Relaxed point defects in MgSe (F-43m)

Each is one defect in a periodic cell, named by the atoms that it adds and removes. Nearby atoms may have rearranged, and its site needn't be the most stable one. Unless it was free, the lattice is the bulk crystal's, which may come from another functional.

Mg in place of one Se atom (Mg28Se26, charge +3, atomic moments summing to 0.2 μB), relaxed in r2SCAN+rVV10:
54
Lattice="-8.8923 0 8.8923 0 8.8923 8.8923 -8.8923 8.8923 0" pbc="T T T"
Mg -2.95 2.995 0.05
Mg -5.86 3.023 3.028
Mg -8.83 5.946 3.013
Mg -11.847 8.938 3.008
Mg -0.172 3.119 3.115
Mg -5.763 8.748 3.124
Se -4.374 4.519 4.511
Se -7.388 7.465 4.511
Se -10.34 10.387 4.512
Mg -5.887 0.047 5.933
Mg -8.84 2.994 5.937
Mg -11.811 5.972 5.971
Mg -5.846 5.989 5.977
Mg -8.845 8.942 6.025
Mg -11.797 11.939 5.982
Mg -5.895 11.894 6.04
Se -7.398 4.514 7.432
Se -10.338 7.451 7.441
Se -13.271 10.387 7.436
Se -4.238 7.482 7.486
Mg -1.358 7.527 7.536
Se -7.363 10.423 7.479
Se -10.298 13.548 7.486
Mg -5.775 3.118 8.715
Mg -8.851 6.016 8.924
Mg -11.757 8.943 8.929
Mg -14.772 5.947 8.95
Mg -5.868 8.969 8.974
Mg -8.802 11.924 8.98
Mg -11.956 14.715 9.148
Mg -17.422 9.246 9.254
Se -10.27 16.404 10.312
Se -10.343 4.514 10.38
Se -13.271 7.466 10.388
Se -7.372 7.468 10.408
Se -10.306 10.423 10.414
Se -4.389 10.431 10.436
Se -7.338 13.402 10.444
Se -13.41 13.26 10.494
Mg -11.802 5.989 11.93
Mg -5.903 6.025 11.881
Mg -8.812 8.967 11.909
Mg -11.742 11.893 11.886
Se -13.402 10.519 13.273
Se -16.181 13.263 13.268
Se -7.349 10.431 13.387
Se -10.336 13.384 13.381
Se -13.301 16.326 13.375
Se -10.299 7.483 13.542
Mg -11.962 9.138 14.712
Mg -17.532 14.717 14.718
Se -13.292 13.385 16.339
Se -10.272 10.296 16.403
Se -16.365 16.405 16.404
